Relaxed point defects in Na2PbC4O8 (C2/c)

Each is one defect in a periodic cell, named by the atoms that it adds and removes. Nearby atoms may have rearranged, and its site needn't be the most stable one. Unless it was free, the lattice is the bulk crystal's, which may come from another functional.

O in place of one Pb atom (C24Na12O49Pb5, charge +2), loosely relaxed in r2SCAN:
90
Lattice="-5.2204 8.3346 0.1451 -5.2204 -8.3346 0.1451 -4.6294 0 12.9345" pbc="T T T"
Na -3.523 -2.514 0.563
Na -3.659 2.906 0.586
O -5.571 -1.429 0.813
Na -8.598 -0.101 0.8
O -5.734 3.859 0.935
O -5.724 -7.075 1.003
O -8.561 -3.223 1.298
O -3.128 -0.353 1.323
C -5.547 -6.011 1.549
C -5.535 -0.374 1.473
O -8.384 2.609 1.488
C -5.714 4.969 1.518
C -4.234 -5.327 1.733
C -4.326 5.675 1.667
C -4.135 0.247 1.781
O -6.561 0.283 1.854
O -6.743 5.568 1.968
O -6.504 -5.245 2.085
O -4.444 -4.201 2.436
O -9.542 -1.527 2.387
O -4.106 1.341 2.42
O -5.886 -4.021 2.577
Pb -6.353 2.105 3.289
Pb -6.369 7.518 3.298
O -8.556 1.245 3.938
O -3.183 -1.518 4.27
O -8.367 -3.926 4.356
O -5.794 -5.846 4.802
C -8.563 0.276 4.756
O -6.139 0.339 4.82
O -5.973 5.604 4.754
C -8.858 -4.84 4.884
C -8.393 5.698 5.019
C -7.179 -0.31 5.181
C -7.003 4.992 5.178
O -9.595 -0.224 5.272
O -4.137 2.567 5.256
C -6.382 -6.643 5.414
O -4.166 -3.169 5.409
O -6.982 3.868 5.74
O -7.158 -1.332 5.893
O -7.013 -7.419 6.022
Na -4.232 -0.268 5.971
Na -9.248 -2.279 6.302
Na -9.036 3.061 6.358
Na -5.837 -2.907 7.119
O -7.947 -3.944 7.413
Na -5.845 2.642 7.399
O -7.908 1.545 7.6
O -7.948 7.124 7.693
O -5.481 0.358 7.885
O -10.775 3.122 7.87
C -7.933 -5.041 8.029
O -10.758 -2.486 8.04
Na -11.099 -0.23 8.067
C -7.875 0.39 8.081
C -7.934 5.949 8.141
C -6.553 -5.689 8.322
C -6.489 -0.248 8.343
O -8.952 -5.692 8.396
O -8.891 -0.321 8.355
O -8.955 5.238 8.368
C -6.549 5.288 8.392
O -6.469 -1.339 8.978
O -6.535 4.207 9.046
O -11.752 1.641 9.233
Pb -8.781 -7.666 9.864
Pb -8.678 -2.203 9.861
Pb -8.74 3.389 9.905
O -10.959 -1.26 10.6
O -5.769 1.552 10.587
O -10.952 4.296 10.698
O -8.532 -0.227 11.233
O -8.525 5.42 11.211
O -8.561 -5.709 11.334
C -10.941 -0.209 11.305
C -5.752 2.606 11.279
C -10.932 5.384 11.335
C -9.556 6.073 11.547
C -9.558 0.438 11.568
C -9.587 -5.101 11.742
O -6.721 -2.385 11.693
O -11.95 0.347 11.814
O -6.756 3.164 11.797
O -9.539 1.571 12.109
O -9.557 7.22 12.068
Na -6.454 -0.105 12.193
Na -11.609 2.645 12.27
O -9.577 -4.065 12.462
Na -11.647 -2.85 12.491

O in place of one Pb atom (C24Na12O49Pb5, charge -2), loosely relaxed in r2SCAN:
90
Lattice="-5.2204 8.3346 0.1451 -5.2204 -8.3346 0.1451 -4.6294 0 12.9345" pbc="T T T"
O -5.498 -1.369 0.754
Na -8.494 -0.149 0.873
O -5.327 -7.374 1.125
Na -3.735 -2.805 1.085
O -8.634 -2.635 1.212
O -3.099 -0.309 1.337
O -5.557 3.999 1.252
C -5.217 -6.176 1.45
O -8.121 2.12 1.408
O -6.306 -5.461 1.47
C -5.482 -0.384 1.524
O -6.238 -4.037 1.665
C -5.656 5.17 1.702
C -4.107 0.282 1.802
Na -3.186 3.511 1.905
C -9.581 -2.324 1.965
C -9.067 2.755 1.971
O -6.728 5.775 1.993
O -6.498 0.137 2.062
O -4.097 1.362 2.458
O -9.586 -1.345 2.766
O -8.945 3.694 2.772
Pb -6.409 2.126 3.445
Pb -6.479 7.792 3.488
O -3.408 -1.484 4.134
O -8.827 -4.463 4.285
O -8.638 1.241 4.306
C -3.388 -2.561 4.809
C -3.51 2.836 4.843
O -6.206 5.751 4.811
O -6.317 -5.445 4.95
O -6.236 0.152 4.906
C -8.64 0.164 4.963
C -7.231 5.075 5.126
C -7.317 -6.12 5.239
C -7.265 -0.484 5.275
O -4.352 -3.062 5.414
O -9.658 -0.403 5.442
O -4.484 2.233 5.389
O -7.211 3.929 5.645
O -7.316 -7.302 5.73
Na -9.392 2.947 5.831
Na -9.282 -2.744 5.907
O -7.267 -1.547 5.935
Na -4.156 -0.014 5.922
Na -5.859 -2.946 7.105
Na -5.839 2.622 7.187
Na -11.045 -0.112 7.33
O -7.941 -3.973 7.525
O -7.94 1.563 7.471
O -7.918 7.195 7.571
O -10.743 -2.402 7.904
O -5.523 0.392 7.888
O -10.735 3.186 8.01
C -7.914 -5.095 8.087
C -7.924 0.45 8.054
C -7.913 6.04 8.066
C -6.531 5.34 8.221
C -6.536 -0.206 8.332
O -8.948 -0.201 8.415
O -8.938 5.394 8.423
O -8.932 -5.742 8.471
C -11.739 2.581 8.459
O -6.524 4.207 8.78
O -6.518 -1.304 8.958
O -11.721 1.468 9.062
Pb -8.686 -7.744 9.889
Pb -8.697 -2.152 9.856
Pb -8.666 3.428 9.898
O -10.888 -1.308 10.687
O -5.656 1.496 10.652
O -10.879 4.232 10.857
O -8.448 -0.197 11.207
O -8.477 5.469 11.183
O -8.428 -5.797 11.331
C -10.84 -5.676 11.301
C -10.861 -0.222 11.331
C -10.882 5.371 11.413
C -9.482 0.463 11.537
O -6.618 3.347 11.471
C -9.512 6.095 11.547
C -9.436 -5.07 11.592
O -6.672 -2.377 11.725
O -11.863 0.359 11.825
O -9.469 1.615 12.024
O -9.525 7.266 12.007
O -9.385 -3.915 12.075
Na -6.396 -0.094 12.37
Na -11.494 2.645 12.516
Na -11.531 -2.929 12.652

O in place of one Pb atom (C24Na12O49Pb5, charge +1, atomic moments summing to 0.7 μB), loosely relaxed in r2SCAN:
90
Lattice="-5.2204 8.3346 0.1451 -5.2204 -8.3346 0.1451 -4.6294 0 12.9345" pbc="T T T"
Na -3.564 -2.586 0.606
Na -3.557 2.887 0.674
O -5.604 -1.45 0.824
Na -8.673 0 0.837
O -5.67 3.88 0.964
O -5.721 -7.335 1.057
O -8.514 -3.2 1.338
O -3.175 -0.418 1.402
O -8.344 2.481 1.415
C -5.492 -6.184 1.488
C -5.579 -0.412 1.51
C -5.661 5.002 1.525
C -4.279 -5.498 1.6
C -4.278 5.701 1.703
C -4.183 0.205 1.832
O -6.614 0.221 1.904
O -6.698 5.623 1.921
O -6.524 -5.427 2.035
O -4.477 -4.268 2.217
O -5.937 -4.107 2.264
O -9.49 -1.513 2.448
O -4.16 1.312 2.444
Pb -6.478 2.14 3.233
Pb -6.364 7.576 3.266
O -8.582 1.333 4.111
O -8.402 -3.915 4.312
O -3.165 -1.497 4.283
O -5.964 5.603 4.737
O -5.901 -5.801 4.837
C -8.861 -4.849 4.833
O -6.156 0.374 4.845
C -8.571 0.312 4.861
C -8.377 5.721 5.031
C -7.176 -0.29 5.221
O -4.104 2.542 5.208
C -6.992 4.999 5.161
C -6.448 -6.63 5.441
O -4.142 -3.137 5.447
O -9.597 -0.204 5.372
O -6.981 3.872 5.723
O -7.143 -1.333 5.907
O -7.036 -7.442 6.047
Na -4.238 -0.26 5.968
Na -9.248 -2.293 6.296
Na -9.052 3.033 6.263
Na -5.817 -2.894 7.123
Na -5.822 2.65 7.334
O -7.923 -3.96 7.366
O -7.893 1.584 7.59
O -7.955 7.119 7.704
O -5.476 0.395 7.891
O -10.747 3.141 7.884
C -7.916 -5.046 8.002
O -10.769 -2.504 8.019
Na -11.09 -0.23 8.086
C -7.869 0.434 8.093
C -7.94 5.949 8.163
C -6.532 -5.682 8.321
C -6.484 -0.214 8.347
O -8.935 -5.699 8.361
O -8.888 -0.257 8.388
O -8.965 5.256 8.425
C -6.556 5.271 8.378
O -6.461 -1.309 8.972
O -6.543 4.179 9.013
O -11.738 1.651 9.232
Pb -8.78 -7.645 9.901
Pb -8.668 -2.185 9.905
Pb -8.735 3.383 9.918
O -10.964 -1.177 10.544
O -5.74 1.526 10.681
O -10.945 4.281 10.729
O -8.511 5.393 11.229
O -8.549 -5.651 11.29
C -10.946 -0.171 11.309
O -8.532 -0.236 11.308
C -5.729 2.631 11.296
C -10.923 5.378 11.353
C -9.581 -4.989 11.601
C -9.556 0.44 11.631
C -9.539 6.052 11.56
O -6.711 -2.377 11.696
O -11.953 0.376 11.83
O -6.732 3.187 11.815
O -9.58 -3.805 12.033
O -9.531 7.204 12.065
O -9.529 1.56 12.198
Na -6.434 -0.121 12.282
Na -11.633 2.662 12.367
Na -11.662 -2.836 12.526

O in place of one Pb atom (C24Na12O49Pb5, charge -1, atomic moments summing to 0.9 μB), loosely relaxed in r2SCAN:
90
Lattice="-5.2204 8.3346 0.1451 -5.2204 -8.3346 0.1451 -4.6294 0 12.9345" pbc="T T T"
Na -3.5 -2.594 0.689
O -5.515 -1.41 0.755
Na -8.547 -0.052 0.868
O -5.545 -7.13 1.051
O -5.61 3.986 1.171
O -8.527 -2.875 1.34
O -3.101 -0.323 1.296
C -5.348 -6.01 1.493
C -5.497 -0.412 1.508
O -8.225 2.214 1.468
Na -3.475 3.221 1.683
C -5.649 5.146 1.662
O -6.381 -5.227 1.801
C -4.111 0.209 1.823
C -9.522 -2.413 1.943
C -9.177 2.909 1.884
O -6.514 0.172 1.983
O -6.693 5.771 1.991
O -6.069 -3.898 2.13
O -3.918 -4.315 2.318
O -9.552 -1.322 2.581
O -4.085 1.231 2.569
Pb -6.326 2.059 3.515
Pb -6.467 7.737 3.507
O -8.789 -4.548 4.153
O -3.371 -1.49 4.195
O -8.617 1.241 4.293
C -3.361 -2.591 4.833
C -3.469 2.802 4.778
O -6.171 5.703 4.806
O -6.269 -5.513 4.857
C -8.622 0.149 4.927
O -6.207 0.132 4.897
C -7.203 5.042 5.13
C -7.276 -6.155 5.195
C -7.248 -0.499 5.256
O -4.329 -3.112 5.415
O -9.645 -0.441 5.369
O -4.454 2.235 5.358
O -7.188 3.888 5.631
O -7.288 -7.31 5.748
Na -9.242 -2.799 5.873
O -7.255 -1.556 5.917
Na -4.125 -0.009 5.937
Na -9.388 2.904 5.937
Na -5.832 -2.946 7.11
Na -5.802 2.631 7.212
Na -11.042 -0.127 7.324
O -7.92 -3.986 7.5
O -7.923 1.562 7.46
O -7.908 7.183 7.599
O -10.734 -2.418 7.924
O -5.51 0.387 7.889
C -7.914 0.45 8.04
O -10.713 3.169 8.008
C -7.894 -5.103 8.072
C -7.901 6.03 8.098
C -6.529 -0.204 8.33
C -6.518 5.333 8.263
O -8.947 -0.201 8.382
O -8.915 -5.744 8.462
C -11.723 2.572 8.458
O -8.925 5.383 8.459
O -6.505 4.215 8.853
O -6.525 -1.298 8.964
O -11.71 1.469 9.076
Pb -8.723 -2.141 9.793
Pb -8.677 -7.713 9.852
Pb -8.677 3.44 9.916
O -5.669 1.515 10.628
O -10.914 -1.281 10.692
O -10.875 4.252 10.841
O -8.473 -0.194 11.204
O -8.445 -5.767 11.335
C -10.882 -0.199 11.342
O -8.474 5.457 11.252
C -10.862 -5.697 11.353
C -10.881 5.376 11.421
C -9.462 -5.077 11.635
C -9.496 0.465 11.569
O -6.64 3.276 11.622
C -9.51 6.086 11.611
O -6.677 -2.379 11.736
O -11.884 0.384 11.839
O -9.468 1.595 12.109
O -9.519 7.234 12.127
O -9.438 -3.95 12.19
Na -6.417 -0.076 12.276
Na -11.508 2.655 12.512
Na -11.563 -2.876 12.589

O in place of one C atom (C23Na12O49Pb6, charge +2), loosely relaxed in r2SCAN:
90
Lattice="-5.2204 8.3346 0.1451 -5.2204 -8.3346 0.1451 -4.6294 0 12.9345" pbc="T T T"
Na -3.542 -2.378 0.398
Na -3.606 2.855 0.619
Na -8.576 -0.086 0.877
O -5.634 -1.516 1.007
O -5.688 3.941 0.952
O -8.249 2.451 1.276
O -5.664 -7.492 1.435
O -3.179 -0.355 1.407
C -5.648 5.049 1.533
O -8.453 -3.317 1.605
C -5.588 -0.432 1.633
O -5.617 -6.226 1.803
C -4.191 0.212 1.89
C -8.707 3.349 1.861
C -4.247 5.647 1.864
O -6.666 5.739 1.863
O -6.771 -5.665 2.064
O -6.595 0.205 2.071
O -3.912 -4.083 2.32
O -4.162 1.285 2.56
O -9.437 -1.597 2.651
Pb -6.394 7.615 3.366
Pb -6.596 -3.325 3.571
Pb -6.205 2.117 3.566
O -3.354 -1.447 4.152
O -8.592 1.311 4.207
O -8.638 -4.271 4.382
O -6.191 -5.329 4.831
C -3.367 -2.558 4.761
C -8.631 0.213 4.821
O -6.172 5.695 4.757
O -6.2 0.173 4.923
C -8.583 -5.385 4.983
C -7.259 -0.492 5.095
C -7.189 -6.041 5.16
O -4.392 -3.146 5.191
O -9.661 -0.387 5.237
C -7.212 5.08 5.151
O -4.362 2.331 5.295
O -7.286 -1.699 5.475
O -7.145 -7.204 5.623
O -7.214 3.967 5.723
Na -4.048 0.097 5.957
Na -9.342 -2.65 6.064
Na -9.293 2.896 6.055
Na -5.774 -2.873 7.252
Na -5.78 2.717 7.298
Na -11.02 -0.06 7.358
O -7.867 -3.926 7.477
O -7.888 1.639 7.474
O -7.886 7.185 7.498
O -10.704 -2.358 7.937
O -5.471 0.444 7.856
C -7.851 -5.048 8.047
C -7.875 0.505 8.012
O -10.674 3.183 7.963
C -7.866 6.062 8.059
O -8.902 -0.174 8.323
C -6.493 -0.158 8.281
C -6.482 5.406 8.307
O -8.878 -5.698 8.401
O -8.89 5.4 8.404
C -11.689 2.62 8.452
O -6.496 -1.276 8.871
O -6.452 4.332 8.97
O -11.686 1.539 9.109
Pb -8.714 -2.132 9.734
Pb -8.683 -7.653 9.82
Pb -8.657 3.45 9.806
O -10.854 4.339 10.621
O -10.946 -1.312 10.721
O -5.659 1.504 10.675
O -8.466 -5.705 11.286
O -8.513 -0.278 11.311
C -10.864 5.408 11.296
O -8.458 5.373 11.347
C -10.922 -0.227 11.363
C -10.868 -5.748 11.471
O -6.674 -2.358 11.593
C -9.53 0.416 11.614
C -9.483 -5.078 11.701
C -9.49 6.037 11.656
O -6.652 3.138 11.846
O -11.923 0.363 11.857
O -9.494 1.556 12.14
Na -6.401 -0.124 12.21
Na -11.503 2.681 12.163
O -9.457 -3.985 12.322
O -9.497 7.137 12.268
Na -11.57 -2.907 12.483

O in place of one C atom (C23Na12O49Pb6, charge +4, atomic moments summing to 1.7 μB), loosely relaxed in r2SCAN:
90
Lattice="-5.2204 8.3346 0.1451 -5.2204 -8.3346 0.1451 -4.6294 0 12.9345" pbc="T T T"
Na -3.509 -2.777 0.741
Na -3.565 2.914 0.698
Na -8.631 0.043 0.968
O -5.652 3.995 1.026
O -5.47 -1.654 1.137
O -8.441 2.291 1.476
O -8.438 -3.159 1.603
C -5.477 -0.508 1.648
O -3.048 -0.424 1.615
C -5.623 5.101 1.596
O -5.517 -7.508 1.78
C -5.584 -6.225 1.846
O -6.628 -5.54 1.88
C -4.212 -5.482 1.859
O -6.521 0.145 1.943
C -4.244 5.741 1.902
O -6.656 5.779 1.923
C -4.109 0.2 1.957
O -4.211 -4.347 2.412
O -4.156 1.327 2.494
O -9.474 -1.504 2.701
Pb -6.343 -3.435 3.315
Pb -6.431 2.122 3.278
Pb -6.388 7.587 3.325
O -3.297 -1.475 4.029
O -8.623 1.282 4.121
O -8.449 -4.285 4.449
O -6.05 -5.619 4.595
O -7.292 -7.507 4.731
C -7.12 -6.236 4.743
C -3.307 -2.561 4.681
O -6.118 5.731 4.676
C -8.649 0.211 4.765
O -6.246 0.299 4.897
C -8.432 -5.425 4.987
C -7.157 5.082 5.034
O -9.711 -0.404 5.123
O -4.326 -3.097 5.182
C -7.264 -0.403 5.179
O -7.141 3.945 5.544
O -4.101 2.403 5.561
O -7.245 -1.517 5.753
Na -4.095 0.076 5.83
Na -9.203 2.898 5.843
Na -9.29 -2.614 5.863
Na -5.962 2.538 6.988
Na -5.68 -2.607 7.223
Na -10.877 -0.252 7.307
O -7.995 1.498 7.397
O -7.756 7.186 7.389
O -7.8 -3.837 7.466
O -10.673 -2.617 7.829
O -5.488 0.47 7.931
O -10.256 3.479 7.9
C -8.376 -4.694 8.017
C -7.91 0.429 8.044
C -7.821 6.119 8.045
O -11.1 2.401 8.117
C -6.512 5.265 8.178
O -8.899 -0.284 8.402
C -6.497 -0.121 8.407
O -8.971 -5.527 8.572
O -8.871 5.654 8.582
O -6.615 4.133 8.747
O -6.45 -1.16 9.131
O -10.851 1.721 9.218
Pb -8.754 3.606 9.846
Pb -8.674 -2.034 10
Pb -8.905 -7.901 10.153
O -10.943 -1.242 10.714
O -5.814 1.408 10.782
O -10.893 4.322 10.754
C -5.803 2.576 11.255
O -8.625 -5.846 11.38
C -10.96 -0.16 11.365
O -8.548 -0.177 11.436
C -10.912 5.393 11.43
O -8.498 5.481 11.384
O -6.812 3.274 11.552
C -9.617 -5.118 11.681
C -9.589 0.517 11.674
C -9.549 6.107 11.663
O -6.709 -2.417 11.799
O -11.996 0.405 11.817
O -9.585 7.292 12.124
O -9.577 -3.978 12.187
O -9.585 1.667 12.164
Na -11.692 2.694 12.433
Na -11.576 -2.823 12.503
Na -6.495 -0.163 12.465

O in place of one C atom (C23Na12O49Pb6, charge -2), loosely relaxed in r2SCAN:
90
Lattice="-5.2204 8.3346 0.1451 -5.2204 -8.3346 0.1451 -4.6294 0 12.9345" pbc="T T T"
Na -3.493 2.898 0.603
Na -3.492 -2.663 0.715
Na -8.656 0.04 0.902
O -5.602 3.933 1.01
O -5.557 -7.196 1.06
O -5.554 -1.659 1.199
O -3.162 -0.381 1.369
O -8.403 -3.209 1.471
O -8.372 2.351 1.524
C -5.552 -6.052 1.574
C -5.582 5.056 1.574
C -5.546 -0.498 1.675
C -4.166 -5.389 1.824
C -4.17 0.209 1.832
C -4.188 5.714 1.803
O -6.583 -5.385 1.888
O -6.6 5.702 1.956
O -6.574 0.139 2.056
O -4.16 -4.286 2.443
O -4.159 1.329 2.424
O -9.382 -1.53 2.584
Pb -6.379 -3.444 3.308
Pb -6.345 2.146 3.366
Pb -6.344 7.699 3.407
O -3.332 -1.454 4.162
O -8.565 -4.246 4.299
O -8.553 1.303 4.262
O -6.154 -5.436 4.708
C -3.337 -2.572 4.751
O -6.126 0.221 4.843
O -6.142 5.72 4.79
C -8.557 -5.362 4.893
C -8.541 0.195 4.876
C -7.187 -6.088 5.041
C -7.177 5.073 5.128
O -4.358 -3.165 5.184
C -7.154 -0.447 5.157
O -4.347 2.401 5.234
O -9.551 -0.422 5.294
O -7.193 -7.265 5.477
O -7.145 -1.579 5.696
O -7.176 3.931 5.65
Na -4.015 0.17 5.995
Na -9.275 2.892 5.956
Na -9.249 -2.643 6.088
Na -5.807 -2.724 7.237
Na -5.659 2.639 7.303
O -7.792 -3.975 7.435
O -7.859 1.622 7.446
O -7.833 7.219 7.505
Na -11.106 0.173 7.801
O -5.483 0.355 7.765
O -10.533 3.457 7.819
O -6.451 -5.757 7.904
C -7.677 -5.149 7.856
O -10.702 -2.438 7.881
C -7.861 0.503 8.026
C -7.854 6.074 8.025
O -8.598 -5.938 8.221
C -6.503 5.337 8.223
C -6.488 -0.171 8.307
O -8.901 -0.143 8.343
O -8.907 5.454 8.351
O -6.536 4.22 8.804
O -6.501 -1.231 8.987
Pb -9.012 3.409 9.689
Pb -8.881 -2.074 9.901
O -11.311 0.9 10.039
Pb -13.626 0.573 10.239
O -10.91 -1.307 10.612
O -5.744 1.516 10.709
O -11.035 4.282 10.776
C -10.999 0.004 11.074
O -8.608 5.409 11.204
O -8.531 -5.678 11.333
O -8.565 -0.199 11.341
C -5.741 2.64 11.273
C -11.002 5.37 11.421
C -9.612 0.478 11.626
C -9.613 6.033 11.637
C -9.57 -5.032 11.664
O -6.742 3.267 11.712
O -6.772 -2.394 11.794
O -12.003 0.12 12.036
O -9.558 -3.906 12.225
Na -11.67 -2.66 12.319
Na -6.439 -0.084 12.287
O -9.552 1.539 12.308
O -9.589 7.124 12.266
Na -11.627 2.535 12.387

O in place of one C atom (C23Na12O49Pb6, charge +1, atomic moments summing to 0.9 μB), loosely relaxed in r2SCAN:
90
Lattice="-5.2204 8.3346 0.1451 -5.2204 -8.3346 0.1451 -4.6294 0 12.9345" pbc="T T T"
Na -3.542 -2.378 0.395
Na -3.554 2.842 0.6
Na -8.679 0.003 0.894
O -5.667 3.934 0.916
O -5.632 -1.517 1
O -5.653 -7.261 1.077
O -8.266 2.453 1.313
O -3.187 -0.339 1.353
C -5.643 5.043 1.501
O -8.45 -3.308 1.565
C -5.594 -0.427 1.62
O -6.666 5.718 1.833
C -4.245 5.655 1.834
O -6.715 -5.412 1.878
C -4.191 0.211 1.871
C -8.742 3.351 1.882
O -5.661 -6.263 1.985
O -6.604 0.214 2.038
O -3.936 -4.061 2.319
O -9.434 -1.593 2.621
O -4.15 1.27 2.564
Pb -6.405 7.617 3.374
Pb -6.59 -3.431 3.465
Pb -6.212 2.105 3.576
O -3.37 -1.498 4.202
O -8.647 -4.313 4.348
O -8.53 1.317 4.326
O -6.195 -5.365 4.83
C -3.373 -2.619 4.789
O -6.178 5.656 4.762
O -6.144 0.128 4.893
C -8.57 0.198 4.915
C -8.589 -5.405 4.986
C -7.206 -0.526 5.125
C -7.195 -6.04 5.218
O -4.393 -3.225 5.211
C -7.207 5.035 5.167
O -4.366 2.316 5.311
O -9.594 -0.364 5.382
O -7.236 -1.719 5.533
O -7.194 3.921 5.746
O -7.155 -7.151 5.791
Na -9.335 -2.659 6.023
Na -4.024 0.065 5.963
Na -9.297 2.859 6.056
Na -5.784 -2.91 7.174
Na -5.786 2.691 7.293
O -7.892 -3.965 7.447
Na -10.988 -0.045 7.385
O -7.861 7.222 7.55
O -7.879 1.649 7.554
O -5.478 0.406 7.838
O -10.691 -2.348 7.934
O -10.698 3.169 7.966
C -7.87 -5.064 8.057
C -7.875 0.507 8.074
C -7.854 6.076 8.062
C -6.499 -0.191 8.269
C -6.473 5.408 8.289
O -8.894 -5.702 8.441
O -8.907 -0.142 8.427
O -8.884 5.407 8.376
C -11.706 2.618 8.477
O -6.515 -1.333 8.813
O -6.449 4.321 8.93
O -11.692 1.561 9.169
Pb -8.714 -2.15 9.754
Pb -8.657 3.462 9.806
Pb -8.683 -7.663 9.855
O -5.676 1.52 10.617
O -10.876 4.344 10.639
O -10.943 -1.317 10.735
O -8.482 -5.737 11.331
O -8.508 -0.29 11.318
C -5.672 2.612 11.256
C -10.878 5.426 11.29
O -8.471 5.405 11.307
C -10.916 -0.232 11.377
O -6.682 -2.323 11.58
C -9.522 0.412 11.614
C -9.502 6.065 11.624
C -9.504 -5.087 11.7
O -6.69 3.209 11.691
O -11.914 0.361 11.872
O -9.481 1.56 12.12
Na -11.497 2.671 12.176
O -9.507 7.173 12.22
O -9.478 -3.988 12.309
Na -6.393 -0.064 12.258
Na -11.601 -2.907 12.514
